Relaxed structures from a DFT study of these cases:
- HfCl4 adsorbed on a full inhibitor layer of butylphosphonic acid (bound by BuPO3H2 + OH* → PC4H10O3* + H2O; 5.4 per nm²) on amorphous Al2O3 with 7.2 OH per nm²
- the reaction [C4H9O3P]H* + HfCl4 → [C4H9O3P]HfCl3* + HCl at a full inhibitor layer of butylphosphonic acid (bound by BuPO3H2 + OH* → PC4H10O3* + H2O; 5.4 per nm²) on amorphous Al2O3 with 7.2 OH per nm²
- the reaction O-H* + HfCl4 → O-HfCl3* + HCl at a full inhibitor layer of butylphosphonic acid (bound by BuPO3H2 + OH* → PC4H10O3* + H2O; 5.4 per nm²) on amorphous Al2O3 with 7.2 OH per nm²
- HfCl4 adsorbed on a full inhibitor layer of butylphosphonic acid (bound by BuPO3H2 + OH* → PC4H10O3* + H2O; 5.4 per nm²), less one molecule per cell, on amorphous Al2O3 with 7.2 OH per nm²
- the reaction O-H* + HfCl4 → O-HfCl3* + HCl at a full inhibitor layer of butylphosphonic acid (bound by BuPO3H2 + OH* → PC4H10O3* + H2O; 5.4 per nm²), less one molecule per cell, on amorphous Al2O3 with 7.2 OH per nm²
- the reaction [C4H9O3P]H* + HfCl4 → [C4H9O3P]HfCl3* + HCl at a full inhibitor layer of butylphosphonic acid (bound by BuPO3H2 + OH* → PC4H10O3* + H2O; 5.4 per nm²), less one molecule per cell, on amorphous Al2O3 with 7.2 OH per nm²

They can include metastable forms and reference structures, such as a clean host or a free molecule. Learned potentials proposed many of the starting structures, and made any amorphous part.

A slab (Al36C20H59O71P5), relaxed in r2SCAN+rVV10 with the first 52 atoms held:
191
Lattice="10.3634 0 0 -0.0736 10.699 0 0 0 32.5" pbc="T T F"
H 0.559 4.656 6
H 9.607 0.713 6.199
H 5.632 10.403 6.731
O 0.467 5.129 6.829
O 9.748 10.666 6.761
H 9.216 6.821 7.071
O 5.081 10.394 7.52
H 5.85 3.325 7.611
H 1.074 0.032 7.696
O 8.667 6.339 7.703
O 9.895 2.857 7.856
O 7.309 9.059 7.923
O 7.394 1.112 8.008
O 5.21 2.731 8.013
O 2.407 3.369 8.13
Al 9.449 4.684 8.081
Al 1.776 5.05 8.104
O 2.843 6.349 8.106
Al 8.641 10.293 8.097
O 1.708 0.529 8.281
Al 1.059 2.227 8.485
Al 5.694 1.061 8.626
O 7.882 4.029 8.639
O 9.609 8.793 8.656
Al 8.473 2.212 8.85
Al 5.698 9.097 8.78
Al 8.071 7.672 8.858
O 3.776 9.044 9.201
Al 3.864 3.176 9.336
O 0.419 4.942 9.326
O 9.387 0.712 9.424
Al 3.141 7.388 9.432
O 4.031 1.361 9.509
O 6.329 7.542 9.528
Al 2.936 10.63 9.5
O 5.972 10.427 9.972
Al 6.879 4.149 10.114
O 0.801 2.328 10.245
O 5.134 4.168 10.174
Al 10.305 8.272 10.16
O 1.593 7.613 10.329
O 9.011 7.104 10.36
O 7.605 2.534 10.503
O 2.728 4.054 10.619
Al 0.226 0.58 10.739
O 4.096 6.629 10.674
Al 0.954 4.024 10.781
O 1.936 10.629 10.955
O 7.274 5.504 11.122
Al 5.875 6.843 11.183
O 9.971 9.604 11.252
Al 4.009 4.947 11.604
Al 8.899 5.915 11.693
Al 5.82 10.241 11.697
O 10.04 4.497 11.927
Al 8.185 1.961 12.09
Al 2.01 7.281 12.083
O 6.231 8.51 12.192
O 9.84 1.36 12.268
O 4.361 0.196 12.37
O 7.12 0.547 12.534
O 2.47 5.612 12.525
O 4.561 3.455 12.645
O 5.269 5.902 12.642
O 0.318 7.481 12.669
Al 2.492 10.373 12.657
Al 10.057 9.167 12.905
Al 4.058 1.838 13.143
O 2.778 8.565 13.065
O 2.373 1.473 13.334
O 7.664 3.221 13.271
O 8.678 5.95 13.455
O 0.862 10.275 13.453
Al 5.988 3.536 13.782
Al 9.594 4.38 13.82
Al 6.998 8.56 13.822
Al 0.586 1.318 13.868
O 8.728 8.624 13.885
Al 2.254 5.269 14.244
Al 6.798 0.786 14.283
O 5.429 1.88 14.32
Al 5.074 6.131 14.343
Al 9.895 7.001 14.344
O 10.099 2.794 14.466
O 0.574 5.469 14.491
O 3.404 6.568 14.725
O 6.185 9.868 14.743
O 6.299 7.296 14.832
O 2.889 3.803 14.98
Al 2.656 8.205 14.971
O 5.688 4.685 15.061
O 0.872 8.114 15.134
O 8.193 1.057 15.191
O 3.45 9.855 15.297
O 0.763 0.668 15.639
H 2.826 10.564 15.563
H 6.716 7.008 15.679
Al 8.729 2.611 15.828
O 8.916 4.46 15.759
O 9.177 6.932 16.027
H 0.568 8.265 16.039
Al 5.08 9.886 16.123
H 8.567 10.505 16.23
O 3.083 1.666 16.315
P 3.119 3.218 16.391
H 4.031 1.319 16.638
O 7.08 3.037 16.603
P 8.659 5.675 16.7
H 6.551 2.241 16.771
O 2.844 7.844 16.845
H 0.885 3.67 16.919
O 9.208 10.182 16.932
P 0.014 0.62 16.95
O 5.25 0.671 16.986
O 4.44 3.497 17.028
Al 5.879 4.55 16.991
O 7.172 5.852 16.96
O 5.241 8.484 17.121
O 9.704 1.978 17.244
O 4.636 6.051 17.242
H 1.999 4.967 17.338
C 1.834 3.883 17.408
P 4.153 7.447 17.55
H 5.374 0.942 17.942
H 1.31 9.768 18.033
H 0.175 5.661 18.094
H 2.022 0.695 18.167
C 1.108 0.107 18.262
C 9.498 5.371 18.25
H 9.485 4.287 18.397
H 8.338 8 18.721
O 6.133 4.233 18.816
C 1.86 3.421 18.872
H 2.54 2.571 18.999
H 0.862 3.062 19.133
H 10.027 7.905 19.172
O 5.442 1.756 19.33
C 3.909 7.704 19.301
H 8.363 2.56 19.403
H 3.699 8.774 19.408
C 8.932 6.069 19.485
C 9.019 7.59 19.474
H 7.891 5.766 19.626
H 3.007 7.167 19.606
C 0.531 0.217 19.669
H 3.325 4.772 19.666
H 1.676 5.393 19.71
H 6.012 7.746 19.736
H 9.901 10.333 19.739
P 6.089 3.039 19.753
H 0.253 1.256 19.866
C 2.285 4.494 19.862
H 5.245 6.203 20.059
C 5.107 7.282 20.146
C 7.772 2.715 20.313
H 9.493 5.693 20.35
H 2.489 0.271 20.537
H 1.665 9.385 20.57
H 7.688 0.6 20.682
C 1.464 10.453 20.715
H 8.14 3.628 20.792
C 8.69 8.144 20.855
H 8.565 9.227 20.851
O 5.323 3.653 21.036
C 7.938 1.509 21.239
H 7.762 7.71 21.234
C 2.128 4.013 21.297
H 4.194 9.704 21.343
H 2.661 3.07 21.443
H 5.944 9.597 21.432
H 8.996 1.428 21.504
H 1.075 3.837 21.536
C 4.957 7.679 21.613
H 9.48 7.9 21.571
H 5.112 2.964 21.674
C 5.016 9.186 21.836
H 2.523 4.735 22.013
H 4.012 7.278 22
C 1.081 0.002 22.145
H 5.747 7.193 22.192
H 0.934 1.07 22.327
H 6.077 1.31 22.314
H 0.061 10.197 22.352
C 7.127 1.543 22.534
H 4.974 9.436 22.898
H 1.744 10.34 22.866
H 7.153 2.552 22.96
H 7.597 10.231 23.139
C 7.647 0.541 23.556
H 8.665 0.794 23.86
H 7.025 0.516 24.452

A slab (Al36C20H59O71P5), relaxed in r2SCAN+rVV10 with the first 52 atoms held:
191
Lattice="10.3634 0 0 -0.0736 10.699 0 0 0 32.5" pbc="T T F"
H 0.559 4.656 6
H 9.607 0.713 6.199
H 5.632 10.403 6.731
O 0.467 5.129 6.829
O 9.748 10.666 6.761
H 9.216 6.821 7.071
O 5.081 10.394 7.52
H 5.85 3.325 7.611
H 1.074 0.032 7.696
O 8.667 6.339 7.703
O 9.895 2.857 7.856
O 7.309 9.059 7.923
O 7.394 1.112 8.008
O 5.21 2.731 8.013
O 2.407 3.369 8.13
Al 9.449 4.684 8.081
Al 1.776 5.05 8.104
O 2.843 6.349 8.106
Al 8.641 10.293 8.097
O 1.708 0.529 8.281
Al 1.059 2.227 8.485
Al 5.694 1.061 8.626
O 7.882 4.029 8.639
O 9.609 8.793 8.656
Al 8.473 2.212 8.85
Al 5.698 9.097 8.78
Al 8.071 7.672 8.858
O 3.776 9.044 9.201
Al 3.864 3.176 9.336
O 0.419 4.942 9.326
O 9.387 0.712 9.424
Al 3.141 7.388 9.432
O 4.031 1.361 9.509
O 6.329 7.542 9.528
Al 2.936 10.63 9.5
O 5.972 10.427 9.972
Al 6.879 4.149 10.114
O 0.801 2.328 10.245
O 5.134 4.168 10.174
Al 10.305 8.272 10.16
O 1.593 7.613 10.329
O 9.011 7.104 10.36
O 7.605 2.534 10.503
O 2.728 4.054 10.619
Al 0.226 0.58 10.739
O 4.096 6.629 10.674
Al 0.954 4.024 10.781
O 1.936 10.629 10.955
O 7.274 5.504 11.122
Al 5.875 6.843 11.183
O 9.971 9.604 11.252
Al 4.009 4.947 11.604
Al 8.897 5.918 11.697
Al 5.82 10.239 11.696
O 10.038 4.497 11.926
Al 8.189 1.958 12.087
Al 2.008 7.288 12.084
O 6.235 8.509 12.194
O 9.842 1.356 12.268
O 4.361 0.195 12.369
O 7.125 0.545 12.529
O 2.469 5.62 12.517
O 4.567 3.451 12.635
O 5.267 5.903 12.64
O 0.317 7.482 12.676
Al 2.491 10.371 12.658
Al 10.051 9.164 12.907
Al 4.057 1.838 13.141
O 2.779 8.565 13.069
O 2.372 1.465 13.333
O 7.671 3.217 13.272
O 8.677 5.951 13.461
O 0.86 10.268 13.457
Al 5.99 3.537 13.773
Al 9.592 4.375 13.817
Al 6.998 8.561 13.827
Al 0.586 1.308 13.872
O 8.73 8.619 13.903
Al 2.249 5.281 14.23
Al 6.803 0.784 14.276
O 5.434 1.879 14.313
Al 5.072 6.135 14.34
Al 9.896 6.997 14.36
O 10.101 2.786 14.461
O 0.571 5.464 14.487
O 3.401 6.57 14.729
O 6.178 9.872 14.739
O 6.299 7.296 14.832
O 2.889 3.803 14.925
O 5.69 4.688 15.047
Al 2.658 8.206 14.982
O 8.198 1.039 15.189
O 0.877 8.106 15.151
O 3.443 9.857 15.302
H 2.812 10.561 15.562
O 0.753 0.652 15.652
O 8.912 4.445 15.75
H 6.715 6.998 15.678
Al 8.725 2.6 15.809
O 9.218 6.9 16.073
H 0.584 8.238 16.062
Al 5.076 9.904 16.121
O 3.079 1.681 16.263
P 3.105 3.234 16.344
H 8.574 10.484 16.279
H 4.021 1.343 16.58
O 7.063 3.024 16.575
H 6.521 2.229 16.715
P 8.659 5.642 16.713
H 0.864 3.616 16.875
O 7.168 5.842 16.941
O 2.856 7.849 16.869
P 0.019 0.634 16.973
O 5.251 0.693 16.979
O 4.419 3.524 16.983
Al 5.872 4.545 16.975
O 9.215 10.191 16.991
O 5.253 8.502 17.111
O 9.698 1.992 17.233
H 1.92 4.976 17.242
O 4.655 6.064 17.241
C 1.807 3.887 17.346
P 4.176 7.461 17.557
H 5.219 0.976 17.941
H 2.062 0.733 18.092
H 1.308 9.823 18.129
H 0.103 5.413 18.226
C 1.14 0.183 18.286
C 9.393 5.245 18.296
H 9.249 4.166 18.407
H 8.867 8.002 18.729
H 7.928 1.967 18.832
C 1.875 3.47 18.82
O 6.101 4.186 18.811
H 2.459 2.554 18.937
H 0.895 7.386 18.899
H 0.86 3.249 19.157
O 4.98 1.868 19.274
C 4.003 7.706 19.32
H 3.532 4.673 19.458
H 1.971 5.475 19.534
H 7.711 5.871 19.467
C 8.795 5.977 19.501
H 3.613 8.719 19.461
C 9.196 7.443 19.613
C 0.673 0.425 19.72
P 5.963 2.924 19.667
C 2.481 4.527 19.726
H 5.809 6.603 19.679
H 3.248 7.012 19.693
H 0.252 1.428 19.817
C 0.334 7.609 19.812
H 5.999 8.345 19.807
C 7.577 2.149 19.851
H 10.152 10.434 19.969
C 5.331 7.513 20.054
H 0.594 8.622 20.107
H 8.22 0.119 20.198
H 8.279 2.866 20.292
H 2.636 0.947 20.438
H 9.138 5.454 20.402
H 8.664 7.879 20.466
H 6.541 0.397 20.582
H 0.695 6.939 20.599
H 2.18 9.951 20.574
C 1.83 0.253 20.701
C 7.539 0.841 20.658
O 5.554 3.455 21.134
C 2.342 4.163 21.196
H 5.758 4.392 21.228
H 2.871 3.234 21.418
H 1.289 4.032 21.463
C 5.172 7.413 21.57
H 2.754 4.938 21.846
H 4.67 6.469 21.82
H 4.762 9.531 21.835
H 3.328 8.511 21.912
H 6.17 7.365 22.021
C 7.915 1.015 22.123
C 1.419 0.449 22.151
H 8.906 1.48 22.181
C 4.385 8.565 22.183
H 1.028 1.456 22.314
H 8.546 9.684 22.403
H 0.567 10.438 22.443
H 7.217 1.712 22.598
H 2.268 0.312 22.824
H 6.866 9.929 22.876
C 7.856 10.391 22.874
H 4.443 8.553 23.273
H 8.168 10.516 23.913

A slab (Al36C20H59O71P5), relaxed in r2SCAN+rVV10 with the first 52 atoms held:
191
Lattice="10.3634 0 0 -0.0736 10.699 0 0 0 32.5" pbc="T T F"
H 0.559 4.656 6
H 9.607 0.713 6.199
H 5.632 10.403 6.731
O 0.467 5.129 6.829
O 9.748 10.666 6.761
H 9.216 6.821 7.071
O 5.081 10.394 7.52
H 5.85 3.325 7.611
H 1.074 0.032 7.696
O 8.667 6.339 7.703
O 9.895 2.857 7.856
O 7.309 9.059 7.923
O 7.394 1.112 8.008
O 5.21 2.731 8.013
O 2.407 3.369 8.13
Al 9.449 4.684 8.081
Al 1.776 5.05 8.104
O 2.843 6.349 8.106
Al 8.641 10.293 8.097
O 1.708 0.529 8.281
Al 1.059 2.227 8.485
Al 5.694 1.061 8.626
O 7.882 4.029 8.639
O 9.609 8.793 8.656
Al 8.473 2.212 8.85
Al 5.698 9.097 8.78
Al 8.071 7.672 8.858
O 3.776 9.044 9.201
Al 3.864 3.176 9.336
O 0.419 4.942 9.326
O 9.387 0.712 9.424
Al 3.141 7.388 9.432
O 4.031 1.361 9.509
O 6.329 7.542 9.528
Al 2.936 10.63 9.5
O 5.972 10.427 9.972
Al 6.879 4.149 10.114
O 0.801 2.328 10.245
O 5.134 4.168 10.174
Al 10.305 8.272 10.16
O 1.593 7.613 10.329
O 9.011 7.104 10.36
O 7.605 2.534 10.503
O 2.728 4.054 10.619
Al 0.226 0.58 10.739
O 4.096 6.629 10.674
Al 0.954 4.024 10.781
O 1.936 10.629 10.955
O 7.274 5.504 11.122
Al 5.875 6.843 11.183
O 9.971 9.604 11.252
Al 4.009 4.947 11.604
Al 8.898 5.908 11.692
Al 5.816 10.237 11.697
O 10.051 4.496 11.929
Al 8.169 1.96 12.093
Al 2.029 7.288 12.097
O 6.236 8.503 12.178
O 9.833 1.37 12.258
O 4.349 0.191 12.364
O 7.113 0.546 12.527
O 2.486 5.618 12.545
O 5.271 5.894 12.632
O 4.542 3.45 12.652
O 0.336 7.486 12.672
Al 2.485 10.37 12.662
Al 10.065 9.159 12.898
Al 4.057 1.826 13.143
O 2.777 8.583 13.094
O 7.664 3.227 13.263
O 2.367 1.463 13.37
O 8.692 5.937 13.456
O 0.844 10.285 13.465
Al 0.541 1.322 13.822
Al 5.985 3.515 13.776
Al 9.629 4.389 13.819
Al 7.02 8.54 13.801
O 8.748 8.606 13.87
Al 6.803 0.773 14.291
O 5.432 1.861 14.302
Al 2.266 5.294 14.274
Al 5.089 6.122 14.333
Al 9.901 7.01 14.339
O 10.129 2.807 14.474
O 0.582 5.488 14.493
O 3.431 6.587 14.734
O 6.249 9.84 14.73
O 6.341 7.26 14.794
O 5.673 4.664 15.043
Al 2.698 8.217 15.032
O 8.268 1.067 15.09
O 2.825 3.836 15.069
O 0.907 8.107 15.167
O 3.579 9.81 15.387
H 6.747 6.98 15.648
H 3.083 10.61 15.635
O 0.737 0.658 15.685
Al 8.743 2.611 15.834
O 8.998 4.447 15.854
H 1.935 1.364 16.037
O 9.143 6.94 15.991
H 0.609 8.162 16.083
H 8.483 10.56 16.065
Al 5.232 9.848 16.186
O 2.873 1.647 16.319
P 3.101 3.189 16.443
O 7.087 2.99 16.54
H 6.591 2.161 16.722
P 8.657 5.695 16.715
O 9.076 10.134 16.783
O 4.497 3.306 16.934
O 7.157 5.807 16.927
O 2.865 7.789 16.916
P 10.251 0.525 16.965
O 5.773 0.552 17.009
Al 5.88 4.463 16.952
O 5.295 8.35 17.062
O 4.595 5.928 17.225
O 9.646 1.902 17.277
H 0.94 3.588 17.316
P 4.202 7.354 17.547
C 1.954 3.832 17.645
H 2.07 4.922 17.622
H 5.474 0.923 17.869
H 1.164 9.586 17.918
H 0.168 5.565 18.117
H 1.831 0.482 18.312
C 9.463 5.667 18.305
C 0.847 10.579 18.263
H 8.903 7.768 18.372
O 6.13 4.188 18.776
H 9.14 4.781 18.858
H 2.434 2.192 18.973
C 2.264 3.27 19.034
C 9.16 6.973 19.078
O 5.214 1.801 19.345
C 4.148 7.617 19.316
H 3.224 3.666 19.367
H 3.888 8.671 19.468
H 10.078 7.3 19.58
H 5.186 7.505 19.648
H 9.602 9.928 19.551
C 0.184 10.473 19.634
H 8.163 2.237 19.703
H 7.249 6.216 19.686
P 5.926 3.035 19.76
H 0.234 3.178 19.76
H 2.197 6.83 19.798
H 0.01 0.775 20.002
H 3.494 5.665 19.958
C 1.211 3.544 20.098
C 3.235 6.714 20.133
C 8.055 6.815 20.121
H 1.103 4.625 20.242
H 1.347 8.773 20.2
H 7.632 7.799 20.351
C 7.518 2.637 20.494
C 1.106 9.757 20.615
H 2.059 10.298 20.677
H 7.968 3.575 20.834
O 5.103 3.705 20.994
H 5.276 4.652 21.023
H 9.139 5.266 21.203
H 7.237 0.647 21.279
H 1.569 1.793 21.323
C 1.597 2.881 21.415
C 8.567 6.176 21.408
C 3.334 7.044 21.62
C 7.378 1.661 21.666
H 2.619 3.145 21.694
H 3.178 8.12 21.751
H 9.234 6.858 21.941
H 9.877 9.137 21.943
H 4.362 6.855 21.959
C 0.503 9.598 22.001
H 9.482 1.476 22.052
H 7.754 5.909 22.089
H 1.325 6.435 22.149
H 6.471 1.898 22.232
H 0.927 3.167 22.227
H 2.546 5.195 22.428
C 2.354 6.267 22.482
H 0.385 10.563 22.496
C 8.57 1.705 22.611
H 1.126 8.972 22.641
H 8.694 2.731 22.978
H 8.218 10.423 23.448
H 2.417 6.566 23.53
C 8.42 0.754 23.789
H 9.292 0.78 24.445
H 7.544 1.014 24.386

A slab (Al36C20Cl4H59HfO71P5), relaxed in r2SCAN+rVV10 with the first 52 atoms held:
196
Lattice="10.3634 0 0 -0.0736 10.699 0 0 0 35" pbc="T T F"
H 0.559 4.656 6
H 9.607 0.713 6.199
H 5.632 10.403 6.731
O 0.467 5.129 6.829
O 9.748 10.666 6.761
H 9.216 6.821 7.071
O 5.081 10.394 7.52
H 5.85 3.325 7.611
H 1.074 0.032 7.696
O 8.667 6.339 7.703
O 9.895 2.857 7.856
O 7.309 9.059 7.923
O 7.394 1.112 8.008
O 5.21 2.731 8.013
O 2.407 3.369 8.13
Al 9.449 4.684 8.081
Al 1.776 5.05 8.104
O 2.843 6.349 8.106
Al 8.641 10.293 8.097
O 1.708 0.529 8.281
Al 1.059 2.227 8.485
Al 5.694 1.061 8.626
O 7.882 4.029 8.639
O 9.609 8.793 8.656
Al 8.473 2.212 8.85
Al 5.698 9.097 8.78
Al 8.071 7.672 8.858
O 3.776 9.044 9.201
Al 3.864 3.176 9.336
O 0.419 4.942 9.326
O 9.387 0.712 9.424
Al 3.141 7.388 9.432
O 4.031 1.361 9.509
O 6.329 7.542 9.528
Al 2.936 10.63 9.5
O 5.972 10.427 9.972
Al 6.879 4.149 10.114
O 0.801 2.328 10.245
O 5.134 4.168 10.174
Al 10.305 8.272 10.16
O 1.593 7.613 10.329
O 9.011 7.104 10.36
O 7.605 2.534 10.503
O 2.728 4.054 10.619
Al 0.226 0.58 10.739
O 4.096 6.629 10.674
Al 0.954 4.024 10.781
O 1.936 10.629 10.955
O 7.274 5.504 11.122
Al 5.875 6.843 11.183
O 9.971 9.604 11.252
Al 4.009 4.947 11.604
Al 8.901 5.903 11.689
Al 5.811 10.242 11.694
O 10.051 4.489 11.931
Al 8.175 1.972 12.092
Al 2.032 7.278 12.092
O 6.231 8.5 12.154
O 9.838 1.374 12.266
O 4.348 0.201 12.366
O 7.109 0.564 12.504
O 2.5 5.615 12.568
O 5.274 5.885 12.629
O 4.534 3.451 12.663
O 0.339 7.48 12.66
Al 2.486 10.377 12.667
Al 10.077 9.16 12.899
O 2.774 8.582 13.077
Al 4.052 1.829 13.158
O 7.645 3.23 13.268
O 2.364 1.477 13.378
O 8.697 5.933 13.451
O 0.847 10.292 13.481
Al 0.553 1.326 13.845
Al 5.97 3.527 13.789
Al 9.629 4.384 13.833
Al 7.026 8.535 13.766
O 8.747 8.608 13.85
Al 6.801 0.787 14.258
O 5.424 1.868 14.326
Al 2.278 5.293 14.305
Al 5.077 6.141 14.321
Al 9.909 7.004 14.323
O 10.133 2.801 14.494
O 0.589 5.478 14.494
O 6.222 9.848 14.645
O 3.431 6.608 14.756
O 6.347 7.261 14.755
Al 2.676 8.24 15.003
O 8.248 1.089 15.076
O 5.615 4.671 15.065
O 0.889 8.118 15.129
O 2.868 3.873 15.157
O 3.543 9.87 15.297
H 6.747 6.959 15.614
H 2.996 10.574 15.686
O 0.802 0.645 15.762
O 8.949 4.449 15.816
Al 8.729 2.609 15.857
O 9.165 6.939 15.97
H 0.588 8.218 16.042
H 8.505 10.589 15.986
H 1.981 1.377 16.133
Al 5.195 9.864 16.078
O 2.926 1.68 16.391
P 3.097 3.221 16.54
O 7.057 3.011 16.579
P 8.627 5.711 16.677
O 9.067 10.128 16.708
H 6.541 2.196 16.768
O 7.115 5.873 16.816
Al 5.903 4.492 16.948
O 2.808 7.907 16.883
P 10.242 0.5 17.001
O 5.744 0.552 16.968
O 5.259 8.368 16.951
O 4.47 3.406 17.118
H 0.893 3.72 17.174
O 9.623 1.883 17.269
O 4.48 6.015 17.386
P 4.125 7.495 17.564
C 1.861 3.817 17.672
H 6.083 0.345 17.849
H 2.063 4.889 17.8
H -0.021 5.233 18.213
H 0.714 9.435 18.207
C 9.335 5.625 18.296
H 8.913 7.777 18.268
C 0.646 10.509 18.42
H 1.745 0.178 18.5
H 1.508 2.066 18.847
O 6.298 4.435 18.802
H 8.749 4.904 18.872
H 4.056 5.339 18.865
C 9.336 7.032 18.947
C 1.899 3.066 19.006
H 0.015 7.325 19.108
H 2.93 2.936 19.329
C 4.102 7.931 19.29
H 4.265 9.01 19.316
H 9.139 10.55 19.491
C 10.263 0.061 19.699
H 5.021 7.493 19.696
O 4.051 4.949 19.78
Cl 6.708 10.083 19.756
H 10.305 1.123 19.947
H 0.03 3.607 19.922
H 2.473 6.621 19.938
P 5.448 4.282 20.039
H 2.124 8.34 19.99
C 1.099 3.73 20.121
H 1.298 4.808 20.123
H 7.554 6.744 20.064
C 2.901 7.598 20.173
C 8.575 7.081 20.262
O 5.161 2.821 20.408
Cl 3.654 0.343 20.599
H 8.492 8.122 20.581
H 0.214 8.867 20.625
C 0.27 9.925 20.895
Hf 5.88 1.108 21.122
H 9.24 5.196 21.139
H 1.318 10.129 21.121
Cl 8.003 2.248 21.233
H 6.091 6.145 21.329
C 9.22 6.264 21.369
H 1.249 2.083 21.53
C 1.431 3.159 21.491
C 6.098 5.066 21.501
H 10.252 6.582 21.518
H 7.136 4.758 21.618
C 3.325 7.628 21.64
H 2.486 3.315 21.73
H 4.192 6.972 21.749
H 3.669 8.636 21.887
H 8.738 9.958 21.964
C 9.796 10.162 22.144
H 0.825 3.627 22.271
H 8.696 6.392 22.318
H 1.93 6.163 22.422
H 9.943 0.497 22.484
H 4.223 4.861 22.581
C 2.253 7.189 22.622
H 1.375 7.836 22.571
C 5.296 4.727 22.761
H 5.439 3.671 23.015
H 10.127 9.516 22.96
Cl 5.762 0.581 23.393
H 2.626 7.226 23.647
H 5.576 6.644 23.693
C 5.722 5.587 23.946
H 6.796 5.456 24.114
H 3.877 5.374 25.061
C 4.951 5.242 25.211
H 5.119 4.203 25.501
H 5.252 5.877 26.045

A slab (Al36C20Cl3H58HfO71P5), relaxed in r2SCAN+rVV10 with the first 52 atoms held:
194
Lattice="10.3634 0 0 -0.0736 10.699 0 0 0 35" pbc="T T F"
H 0.559 4.656 6
H 9.607 0.713 6.199
H 5.632 10.403 6.731
O 0.467 5.129 6.829
O 9.748 10.666 6.761
H 9.216 6.821 7.071
O 5.081 10.394 7.52
H 5.85 3.325 7.611
H 1.074 0.032 7.696
O 8.667 6.339 7.703
O 9.895 2.857 7.856
O 7.309 9.059 7.923
O 7.394 1.112 8.008
O 5.21 2.731 8.013
O 2.407 3.369 8.13
Al 9.449 4.684 8.081
Al 1.776 5.05 8.104
O 2.843 6.349 8.106
Al 8.641 10.293 8.097
O 1.708 0.529 8.281
Al 1.059 2.227 8.485
Al 5.694 1.061 8.626
O 7.882 4.029 8.639
O 9.609 8.793 8.656
Al 8.473 2.212 8.85
Al 5.698 9.097 8.78
Al 8.071 7.672 8.858
O 3.776 9.044 9.201
Al 3.864 3.176 9.336
O 0.419 4.942 9.326
O 9.387 0.712 9.424
Al 3.141 7.388 9.432
O 4.031 1.361 9.509
O 6.329 7.542 9.528
Al 2.936 10.63 9.5
O 5.972 10.427 9.972
Al 6.879 4.149 10.114
O 0.801 2.328 10.245
O 5.134 4.168 10.174
Al 10.305 8.272 10.16
O 1.593 7.613 10.329
O 9.011 7.104 10.36
O 7.605 2.534 10.503
O 2.728 4.054 10.619
Al 0.226 0.58 10.739
O 4.096 6.629 10.674
Al 0.954 4.024 10.781
O 1.936 10.629 10.955
O 7.274 5.504 11.122
Al 5.875 6.843 11.183
O 9.971 9.604 11.252
Al 4.009 4.947 11.604
Al 8.905 5.926 11.709
Al 5.785 10.236 11.686
O 10.051 4.494 11.94
Al 8.17 1.959 12.077
Al 2.006 7.261 12.078
O 6.209 8.521 12.197
O 9.826 1.376 12.27
O 4.353 0.221 12.386
O 7.102 0.54 12.506
O 2.494 5.605 12.56
O 5.284 5.879 12.626
O 0.297 7.439 12.637
O 4.522 3.45 12.652
Al 2.489 10.361 12.691
Al 10.083 9.141 12.897
O 2.744 8.565 13.009
Al 4.018 1.841 13.173
O 2.334 1.509 13.339
O 7.589 3.152 13.283
O 8.693 5.916 13.483
O 0.836 10.296 13.458
Al 0.576 1.326 13.845
Al 5.939 3.563 13.768
Al 9.668 4.4 13.829
Al 7.013 8.608 13.814
O 8.738 8.607 13.85
Al 6.728 0.836 14.208
Al 2.297 5.301 14.299
Al 5.072 6.199 14.303
Al 9.91 7.006 14.349
O 5.378 1.911 14.371
O 10.082 2.793 14.488
O 0.607 5.477 14.509
O 3.424 6.62 14.742
O 6.322 7.324 14.782
O 6.266 9.923 14.782
O 5.629 4.725 15.038
Al 2.685 8.294 14.986
O 8.142 1.128 15.141
O 2.88 3.829 15.089
O 0.88 8.137 15.074
O 3.53 9.791 15.233
H 6.735 7.007 15.63
H 8.478 0.264 15.711
O 0.817 0.701 15.697
O 8.96 4.481 15.822
Al 8.77 2.666 15.88
H 2.224 1.175 16.027
O 9.228 6.955 16.043
H 0.55 8.368 15.952
Al 5.017 9.825 16.055
O 3.093 1.603 16.325
P 3.137 3.151 16.454
O 7.081 3.081 16.577
O 9.043 10.173 16.59
H 6.522 2.308 16.73
P 8.642 5.729 16.704
O 7.131 5.93 16.815
P 10.244 0.455 16.904
Al 5.877 4.591 16.892
O 2.736 7.797 16.904
O 4.505 3.4 17.032
H 0.918 3.614 17.031
O 5.173 8.37 17.027
O 9.634 1.852 17.251
O 4.489 5.962 17.336
H 6.738 10.671 17.253
O 5.889 0.295 17.355
C 1.863 3.693 17.573
P 4.063 7.426 17.557
H 2.047 4.759 17.755
H 0.767 9.336 18.008
H 10.327 5.052 18.141
H 1.817 0.056 18.334
C 9.327 5.439 18.311
C 0.712 10.4 18.27
H 1.434 1.897 18.618
O 6.296 4.46 18.749
H 8.74 4.621 18.741
H 9.06 7.57 18.698
H 3.975 5.167 18.776
C 1.843 2.869 18.86
H 2.858 2.695 19.205
C 9.372 6.67 19.238
C 3.984 7.714 19.318
H 9.253 10.306 19.381
Hf 5.938 0.618 19.512
H 0.051 6.832 19.52
H 4.099 8.79 19.452
O 5.067 2.423 19.581
O 3.971 4.693 19.65
Cl 6.982 9.217 19.582
C 10.287 10.599 19.565
H 4.896 7.276 19.737
H 10.33 0.964 19.798
H 10.321 3.327 19.772
P 5.336 3.93 19.779
H 2.408 6.278 19.783
H 1.937 7.956 19.857
C 1.019 3.459 19.994
H 1.193 4.538 20.061
C 2.748 7.268 20.088
H 7.483 6.42 20.216
Cl 7.809 1.664 20.447
C 8.532 6.532 20.505
H 0.358 8.755 20.551
C 0.428 9.823 20.771
H 1.489 10.038 20.946
H 8.799 4.414 20.953
Cl 4.364 0.002 21.147
H 8.597 7.474 21.057
H 1.255 1.728 21.282
C 1.356 2.813 21.329
C 8.959 5.39 21.415
C 5.84 4.247 21.457
H 6.033 5.324 21.508
H 2.389 3.021 21.606
H 6.787 3.74 21.634
C 3.033 7.263 21.588
H 10.016 5.464 21.663
H 3.945 6.68 21.762
H 3.262 8.282 21.911
H 8.929 9.854 21.88
C 9.981 10.107 22.031
H 0.706 3.176 22.13
H 1.732 5.64 22.181
H 10.098 0.463 22.309
H 3.857 4.347 22.294
H 0.969 7.23 22.262
H 4.608 2.763 22.428
H 8.399 5.406 22.353
C 1.904 6.69 22.428
C 4.803 3.839 22.5
H -0.009 9.523 22.876
H 2.133 6.747 23.495
C 5.251 4.183 23.916
H 5.443 5.26 23.978
H 6.204 3.687 24.126
H 3.256 4.275 24.756
H 4.034 2.703 24.928
C 4.211 3.781 24.952
H 4.525 4.047 25.961
